Relaxed structures: amorphous Al54Sr46 oxynitride with 21% N

A learned potential made each cell by melting and quenching, and DFT then relaxed it at 0 K.

A cell of the glass, with its volume free (Al25N11O42Sr21), relaxed in r2SCAN+rVV10:
99
Lattice="11.3849 0 0 0 11.3849 0 0 0 11.3849" pbc="T T T"
N 5.071 2.534 0.301
O 10.049 4.672 0.33
Al 10.496 11.192 0.403
Sr 4.637 11.197 0.472
O 4.219 5.895 0.561
O 9.135 7.735 0.657
O 1.361 3.538 0.794
Sr 2.001 6.93 0.78
Al 6.757 2.458 0.868
O 11.128 9.599 0.851
O 0.281 0.951 0.979
O 8.937 0.18 1.091
O 3.025 9.345 1.114
Sr 7.447 9.838 1.847
O 5.705 8.051 1.852
Al 10.262 8.387 1.889
Sr 3.538 3.556 1.958
Sr 10.08 2.584 2.12
Al 4.916 6.485 2.074
O 11.309 7.034 2.402
N 7.515 2.729 2.464
Sr 1.52 10.877 2.509
Al 4.112 9 2.565
O 5.238 10.472 2.593
O 3.469 7.198 2.786
Al 7.432 4.439 3.136
N 5.833 5.345 3.113
O 8.952 5.325 3.055
O 9.135 8.815 3.192
Al 10.415 6.086 3.678
O 1.754 1.511 3.927
Sr 1.66 7.748 4.145
O 0.049 9.646 4.079
O 3.202 9.577 4.079
Sr 7.508 7.264 4.228
Al 7.756 2.184 4.271
O 4.212 3.125 4.275
O 9.502 1.9 4.44
Al 5.319 4.441 4.636
O 0.315 5.243 4.633
Sr 5.22 10.856 4.924
Al 2.903 2.226 5.037
N 7.149 3.889 4.988
Al 9.954 8.938 4.974
N 9.969 7.091 5.189
O 6.925 1.064 5.308
Sr 1.193 11.091 5.599
O 8.187 9.363 5.684
Sr 11.147 3.122 5.906
O 3.655 0.911 6.005
O 4.701 5.084 6.147
Al 11.35 6.313 6.074
O 6.02 7.626 6.248
Sr 8.996 0.329 6.408
O 2.111 3.077 6.354
O 1.32 7.493 6.51
Al 7.918 4.155 6.582
O 10.662 9.589 6.627
Sr 5.448 2.256 6.987
Al 7.119 8.828 6.979
O 8.906 2.911 7.246
Al 5.653 6.133 7.178
O 11.31 1.079 7.411
Sr 3.882 8.697 7.411
O 6.093 10.19 7.449
O 0.087 5.382 7.543
Al 0.627 8.857 7.467
Sr 2.637 4.957 7.688
O 1.894 10.051 7.742
N 7.125 5.182 7.823
Sr 2.379 1.321 8.038
O 4.599 6.591 8.528
O 7.543 8.047 8.514
O 3.867 3.263 8.938
Al 7.949 6.385 8.922
Al 11.334 6.369 9.032
O 5.124 0.944 9.055
Al 10.862 1.272 9.061
O 0.375 8.121 9.05
Al 5.757 10.69 9.136
Sr 8.989 3.665 9.535
N 9.63 6.296 9.518
O 4.358 9.651 9.616
Sr 9.458 8.941 9.777
N 9.937 0.041 9.992
N 0.061 2.713 9.961
Al 4.18 2.015 10.154
Sr 5.285 4.77 10.177
O 1.033 5.652 10.231
Sr 2.001 9.945 10.263
N 6.947 10.484 10.562
N 2.666 1.023 10.65
O 7.383 5.94 10.658
Sr 5.731 7.968 10.683
Al 8.224 0.385 10.802
O 7.821 2.111 10.898
Al 0.258 4.262 10.987
Al 1.252 1.963 11.265
Al 9.105 6.145 11.298

A cell of the glass, with its volume free (Al25N11O42Sr21), relaxed in r2SCAN+rVV10:
99
Lattice="11.475 0 0 0 11.475 0 0 0 11.475" pbc="T T T"
Sr 6.119 7.19 0.051
Al 3.405 5.512 0.361
Sr 10.567 2.726 0.518
N 1.956 4.32 0.458
O 9.425 0.557 0.647
O 3.098 7.271 0.671
N 5.992 0.365 0.923
O 11.079 9.577 1.029
O 0.617 0.754 1.188
O 3.186 0.447 1.375
O 10.237 6.154 1.515
Sr 9.052 8.459 1.508
Al 10.694 11.197 1.5
O 4.743 5.253 1.56
Al 5.733 3.779 1.664
Sr 0.891 7.502 1.732
Sr 4.179 9.449 1.749
Al 4.724 0.9 2.092
Al 1.797 0.063 2.33
O 4.622 2.604 2.352
Sr 7.955 0.717 2.539
O 6.169 7.956 2.483
Sr 2.387 3.248 2.763
O 7.056 3.8 2.84
O 1.955 9.859 2.803
O 10.306 11.249 3.214
Sr 8.917 5.314 3.263
O 4.707 11.409 3.556
Sr 4.305 6.557 3.713
O 1.434 1.016 3.778
O 1.642 7.406 4.014
Al 6.953 8.452 3.979
O 7.279 10.214 4.042
O 8.554 7.66 4.14
Al 1.883 9.099 4.446
Al 0.001 0.143 4.501
Al 6.926 3.251 4.536
O 2.985 4.616 4.558
O 6.769 1.476 4.654
Al 6.027 11.332 4.728
O 3.515 9.025 5.112
N 8.578 3.589 5.241
O 10.482 5.878 5.269
O 5.981 7.834 5.319
Sr 3.159 0.2 5.538
O 5.704 4.149 5.48
N 0.828 10.265 5.5
O 10.521 1.149 5.566
Al 9.412 7.274 5.637
Sr 1.432 5.94 5.812
Al 3.969 3.946 5.874
Al 4.928 9.011 6.192
Sr 8.764 10.69 6.193
Al 9.424 2.322 6.298
Al 9.449 4.782 6.309
N 5.543 10.768 6.369
O 10.15 8.541 6.524
N 3.676 2.348 6.638
O 8.584 6.255 6.878
Al 0.077 9.549 7.033
O 3.663 5.277 7.083
O 8.487 1.27 7.346
Sr 6.106 6.168 7.3
Sr 6.287 2.136 7.351
N 10.369 3.61 7.383
Sr 0.495 1.309 7.607
O 4.708 8.334 7.807
O 10.646 10.72 8.069
O 0.981 8.582 8.211
Al 3.318 2.122 8.37
Sr 10.812 6.695 8.464
O 2.522 0.549 8.672
Al 3.084 5.01 8.696
Sr 4.702 10.747 8.718
O 6.614 4.292 8.939
O 2.197 3.459 9.035
O 1.647 5.947 9.109
Al 10.312 3.39 9.187
Sr 3.119 7.922 9.53
Sr 9.024 0.527 9.621
N 4.651 2.141 9.646
O 11.268 1.969 9.804
O 6.662 0.191 9.891
Al 5.214 3.878 10.022
O 8.834 2.918 10.076
N 4.227 5.428 10.099
Sr 11.335 9.624 10.132
Al 1.171 4.644 10.302
N 10.839 4.754 10.29
Al 7.644 4.124 10.408
O 10.294 7.576 10.576
Al 5.918 1.527 10.913
Sr 2.199 1.643 10.93
O 4.912 9.465 10.859
O 8.154 5.646 11.135
Al 6.388 10.442 11.224
Al 9.908 6.005 11.262
O 7.608 9.251 11.418
N 6.328 3.313 11.454

A cell of the glass, with its volume free (Al25N11O42Sr21), relaxed in r2SCAN+rVV10:
99
Lattice="11.2582 0 0 0 11.2582 0 0 0 11.2582" pbc="T T T"
Sr 3.134 7.022 0.051
O 0.984 5.987 0.155
Al 8.023 7.181 0.181
Sr 5.497 9.93 0.229
O 6.405 1.509 0.377
Sr 5.649 4.451 0.649
O 3.836 2.514 0.793
N 9.587 7.924 0.93
Sr 1.7 3.646 0.963
Al 2.738 11.155 1.087
Al 10.793 1.019 1.152
O 2.597 9.408 1.402
O 1.242 0.657 1.512
Sr 10.383 5.454 1.541
Al 5.101 1.614 1.626
O 8.092 4.172 1.616
O 3.594 5.249 1.643
O 10.669 2.736 1.741
O 7.086 6.628 1.739
O 4.318 0.062 1.876
Sr 0.329 9.194 1.917
O 4.697 8.015 2.047
Al 8.877 9.342 2.064
O 7.103 9.415 2.057
N 9.76 11.062 2.193
Sr 8.131 1.794 2.271
Al 6.315 7.959 2.639
Al 7.725 5.292 2.875
Al 3.257 8.567 2.871
O 1.993 7.305 3.049
N 5.754 2.208 3.149
Al 2.818 5.712 3.102
O 1.488 4.562 3.433
N 9.578 8.919 3.848
N 9.143 5.822 3.943
O 6.424 4.791 4.021
Al 9.451 10.797 4.08
Sr 5.646 10.923 4.065
Sr 11.127 2.639 4.179
N 6.638 7.608 4.399
Sr 3.488 2.833 4.526
Al 6.596 3.017 4.509
Al 8.605 7.528 4.483
O 3.604 9.11 4.485
O 7.885 0.153 4.557
O 8.418 3.027 4.586
O 3.859 5.773 4.555
Sr 0.237 6.295 4.706
Al 5.573 6.091 4.829
O 3.687 0.507 5.142
O 10.427 0.383 5.328
Al 8.993 4.542 5.395
Al 3.01 10.252 5.672
O 1.479 1.962 5.908
O 10.696 4.408 5.894
O 5.833 2.515 6.006
O 1.297 10.093 6.039
O 8.593 7.598 6.28
Al 6.801 7.874 6.263
Al 0.624 0.484 6.374
O 5.677 6.426 6.597
Sr 8.209 1.32 6.712
O 8.034 4.649 6.814
Sr 3.255 6.539 6.854
Sr 10.259 9.323 6.923
Sr 3.819 1.516 7.297
O 3.503 4.112 7.351
O 3.611 10.194 7.372
N 6.436 9.023 7.533
Sr 0.553 3.231 7.911
Sr 6.06 3.986 7.865
N 0.263 0.553 8.153
Sr 9.061 6.155 8.325
Al 4.98 9.775 8.375
O 8.962 10.722 8.482
O 1.962 5.8 8.789
Al 7.485 9.834 8.883
O 7.545 2.348 8.997
Al 3.152 4.496 9.039
Sr 5.998 7.024 9.134
N 10.947 7.7 9.073
Sr 1.762 9.901 9.153
N 6.059 10.955 9.304
O 4.848 2.27 9.402
Al 10.335 0.163 9.482
O 10.624 4.738 9.496
O 4.252 8.621 9.592
Al 0.465 6.134 9.713
Al 6.346 1.388 9.829
O 2.325 3.11 9.796
O 4.492 5.283 9.856
N 7.95 8.505 10.1
Al 3.486 1.936 10.429
O 7.661 5.729 10.447
Al 9.927 8.593 10.386
O 3.051 0.241 10.619
Sr 8.94 3.409 10.596
O 10.897 10.074 10.557
O 10.111 1.323 10.782

A cell of the glass, with its volume free (Al26N12O43Sr22), relaxed in r2SCAN+rVV10:
103
Lattice="11.4798 0 0 0 11.4798 0 0 0 11.4798" pbc="T T T"
Sr 2.944 3.872 0.344
Al 10.889 2.399 0.464
Sr 4.302 6.813 0.521
O 1.606 6.297 0.599
N 3.645 9.589 0.663
O 8.755 7.639 0.824
O 4.24 1.906 0.99
O 10.457 3.969 1.1
O 10.067 1.051 1.177
Sr 8.148 5.087 1.206
Sr 9.972 9.879 1.371
N 7.462 2.637 1.838
N 0.82 8.743 2.079
Sr 5.255 0.017 2.173
Al 8.566 1.15 2.165
Al 1.428 6.955 2.235
Al 2.68 9.249 2.189
O 7.802 11.037 2.206
Sr 7.044 8.602 2.36
O 3.413 4.837 2.62
Sr 5.147 3.251 2.698
O 5.708 6.593 2.686
O 3.106 7.551 2.767
Al 4.155 6.23 3.407
Al 7.958 3.16 3.518
Sr 10.932 4.04 3.547
O 8.568 4.836 3.601
O 0.873 6 3.618
N 2.391 10.323 3.717
Al 0.618 9.591 3.752
O 3.855 1.627 3.92
N 9.189 1.816 3.934
O 8.533 7.974 4.024
O 10.754 10.745 3.971
Al 2.447 0.651 4.284
O 5.148 10.063 4.412
Al 10.716 0.945 4.511
N 0.962 1.674 4.507
Al 8.695 6.335 4.632
O 6.754 2.725 4.714
Sr 2.704 3.909 4.895
O 4.244 5.925 5.125
Al 0.312 6.752 5.108
O 0.347 8.498 5.112
Al 3.554 9.91 5.157
O 10.246 6.032 5.421
Sr 5.872 7.877 5.434
Sr 5.414 0.866 5.642
Sr 9.029 9.698 5.683
Al 8.468 1.989 5.754
O 7.553 6.34 5.907
O 3.012 11.455 5.95
Al 0.667 1.932 6.325
O 0.388 3.756 6.258
Sr 6.163 4.534 6.291
N 10.329 1.527 6.392
O 1.21 6.33 6.6
O 3.619 8.845 6.599
N 8.451 3.542 6.848
O 7.45 1.06 6.888
O 3.972 3.523 6.904
Al 10.19 3.356 7.023
O 6.942 9.187 7.13
Al 0.622 4.994 7.547
Sr 0.832 8.673 7.484
Al 2.882 0.434 7.667
Sr 3.52 6.016 7.654
O 10.117 9.775 7.818
N 1.489 1.576 7.877
Sr 8.784 6.079 7.902
O 4.572 0.933 8.007
Al 7.681 2.492 8.169
O 10.597 4.506 8.321
Al 4.549 2.711 8.354
N 5.911 6.458 8.408
Al 3.601 9.098 8.387
Al 6.47 8.166 8.473
O 2.583 10.508 8.7
N 6.208 3.403 8.8
Sr 6.879 11.102 8.753
O 1.695 4.586 8.855
Sr 10.631 0.52 9.042
O 2.663 7.81 9.064
Al 1.701 2.81 9.227
O 10.827 7.4 9.234
O 5.157 9.244 9.225
Al 9.875 8.887 9.313
O 8.384 1.53 9.456
O 8.089 8.442 9.452
O 3.413 2.671 9.711
Al 6.2 5.116 9.665
O 7.791 5.78 10.369
O 10.612 9.917 10.525
Sr 11.295 5.312 10.617
N 0.731 2.402 10.747
Sr 3.109 0.513 10.934
Al 7.739 7.494 10.924
Sr 1.231 8.536 10.894
Al 5.142 9.609 11.042
O 5.719 11.246 11.018
Sr 6.353 2.173 11.106
O 5.272 4.803 11.161
O 6.207 8.241 11.456

A cell of the glass, with its volume free (Al25N11O43Sr22), relaxed in r2SCAN+rVV10:
101
Lattice="11.2772 0 0 0 11.2772 0 0 0 11.2772" pbc="T T T"
O 0.529 3.509 0.142
Al 1.17 1.855 0.215
O 0.676 6.323 0.293
Al 11.216 10.506 0.345
O 6.474 0.985 0.536
Sr 4.674 2.774 0.564
O 5.884 4.878 0.835
O 1.3 9.535 0.844
O 9.579 9.82 0.809
O 11.114 0.883 0.966
Sr 8.838 2.218 1.012
Sr 9.584 7.316 1.125
O 2.471 1.82 1.363
O 2.529 5.045 1.536
Sr 4.325 6.789 1.477
Al 1.225 6.224 2
O 6.58 8.181 2.096
O 3.888 9.705 2.159
Al 2.175 9.304 2.377
Sr 6.92 10.524 2.425
Al 6.411 4.519 2.531
Sr 0.683 3.141 2.733
N 8.295 4.387 2.711
O 2.156 7.573 2.823
Sr 3.649 0.806 2.991
N 5.414 2.97 3.054
N 0.037 5.606 3.195
Sr 10.491 11.095 3.35
O 8.757 7.142 3.544
Al 6.949 7.159 3.499
O 1.542 10.525 3.453
Al 9.557 5.536 3.592
O 9.818 2.112 3.689
N 5.678 5.879 3.668
Sr 3.634 4.473 3.857
Al 8.595 3.277 4.124
O 8.62 9.955 4.111
O 5.71 0.331 4.422
Sr 4.596 8.693 4.544
Al 5.864 2.173 4.601
N 2.089 2.074 4.652
Al 1.672 0.222 4.995
Al 8.74 8.444 5.043
O 7.449 2.587 5.235
O 9.304 4.635 5.202
O 6.977 7.954 5.182
Sr 1.329 6.819 5.381
O 0.037 0.233 5.601
O 10.056 7.213 5.802
N 3.11 10.645 5.768
Al 4.637 0.331 5.892
Sr 11.038 2.601 6.022
Sr 8.288 0.356 6.196
N 4.726 2.193 6.157
Al 2.909 2.739 6.185
O 2.735 4.673 6.234
Sr 6.638 5.074 6.279
O 3.67 7.818 6.526
Al 9.831 5.638 6.63
O 9.03 9.279 6.718
Al 2.697 9.254 6.981
O 0.087 4.942 7.053
N 0.963 8.746 7.146
O 5.604 10.764 7.061
Al 10.502 8.363 7.199
Sr 6.773 8.839 7.55
O 9.838 1.457 7.748
N 1.856 2.635 7.723
Al 1.665 4.466 7.701
O 8.568 5.458 7.813
Al 5.401 2.431 7.987
Sr 0.585 0.066 8.054
O 5.357 4.197 8.122
Sr 4.151 6.294 8.544
Al 4.633 10.939 8.532
N 6.983 1.789 8.632
O 10.209 7.272 8.558
O 3.196 9.908 8.581
O 6.613 6.844 8.779
Al 8.739 1.784 9.033
N 4.346 1.349 9.124
Al 8.491 6.946 9.063
O 1.748 5.436 9.218
Al 2.742 2.174 9.262
O 8.261 8.715 9.624
Sr 10.496 4.848 9.719
Sr 1.27 7.943 9.716
O 5.777 10.323 9.781
Sr 7.015 4.47 9.911
O 10.926 10.067 9.929
O 8.494 0.289 10.111
Al 6.642 0.623 10.077
O 1.677 0.967 10.1
O 9.04 3.069 10.166
Al 9.195 9.987 10.287
O 2.98 3.534 10.385
O 8.638 6.163 10.631
O 3.881 7.721 10.594
Sr 6.285 8.112 10.86
Sr 3.428 10.364 11.023
Al 1.846 4.731 11.061

A cell of the glass, with its volume free (Al25N11O42Sr21), relaxed in r2SCAN+rVV10:
99
Lattice="11.2455 0 0 0 11.2455 0 0 0 11.2455" pbc="T T T"
Al 2.625 1.232 0.177
O 5.086 5.643 0.226
N 10.791 7.398 0.15
O 3.519 10.943 0.422
Al 8.331 3.455 0.459
O 9.637 2.317 0.593
Al 4.125 9.248 0.721
O 1.117 0.816 0.921
O 3.62 2.489 0.875
N 8.571 5.251 1.009
Sr 5.649 0.753 1.138
Al 10.446 5.696 1.142
Al 7.338 9.33 1.135
O 0.429 4.448 1.254
O 7.004 2.732 1.362
O 7.873 10.979 1.38
Sr 2.766 4.814 1.489
N 5.647 9.244 1.7
O 2.852 8.653 1.824
O 8.539 8.337 1.961
Al 10.362 8.254 1.952
Sr 6.16 4.713 2.13
Al 8.477 6.57 2.35
Sr 11.215 2.297 2.352
N 11.173 9.672 2.705
Sr 2.457 10.962 2.691
N 10.283 6.608 2.818
Sr 8.087 1.633 3.349
Sr 4.77 7.554 3.282
O 4.211 4.051 3.497
O 7.148 6.509 3.459
O 5.354 1.065 3.604
O 2.483 6.089 3.654
Sr 1.491 8.196 3.921
Al 5.154 2.738 4.144
O 9.894 3.245 4.237
Al 10.821 10.621 4.232
O 0.808 0.742 4.308
Sr 0.201 5.108 4.339
Sr 7.588 9.053 4.353
O 6.689 3.414 4.547
Al 3.313 4.991 4.706
O 9.274 11.235 4.837
N 3.36 10.428 5.08
Al 4.724 0.464 5.198
Sr 8.358 5.039 5.162
O 2.066 3.935 5.434
O 5.507 8.181 5.482
O 4.285 2.194 5.602
O 0.513 9.849 5.63
Al 1.758 11.164 5.689
O 4.24 5.803 5.936
Sr 10.736 2.16 6.213
Al 4.566 9.473 6.2
O 8.679 8.617 6.394
Al 2.794 2.694 6.485
O 10.944 6.105 6.492
N 5.757 10.908 6.485
O 6.899 6.13 6.829
N 1.833 1.234 6.948
Sr 5.69 3.981 6.951
Al 5.235 7.014 7.021
Sr 8.409 10.884 7.167
O 3.781 8.339 7.358
O 9.113 4.112 7.464
Al 7.884 7.492 7.456
Sr 10.989 8.484 7.461
Sr 2.227 5.687 7.644
O 6.97 1.972 7.795
O 3.398 3.649 7.78
Al 10.158 5.527 8.034
Al 5.835 0.601 8.086
O 6.412 8.173 8.182
Al 8.398 2.806 8.44
Al 2.662 0.808 8.541
O 9.635 1.559 8.476
O 4.779 6.013 8.687
N 9.102 6.947 8.726
O 4.38 1.192 8.753
Al 3.065 8.832 8.905
O 2.321 10.388 8.931
O 1.575 7.868 9.148
N 0.238 5.178 9.212
O 6.626 10.793 9.33
Al 6.174 9.094 9.644
O 10.078 9.646 9.63
O 2.143 1.846 9.864
Sr 4.218 3.411 9.926
O 7.86 3.506 9.969
Sr 7.18 5.873 10.006
Sr 0.061 2.964 10.146
Al 9.425 8.089 10.144
Al 0.901 6.543 10.201
N 4.402 8.501 10.231
Al 4.193 6.606 10.291
Sr 8.897 0.327 10.592
O 2.565 5.989 10.64
O 7.624 8.572 10.703
Sr 0.931 9.789 11.044
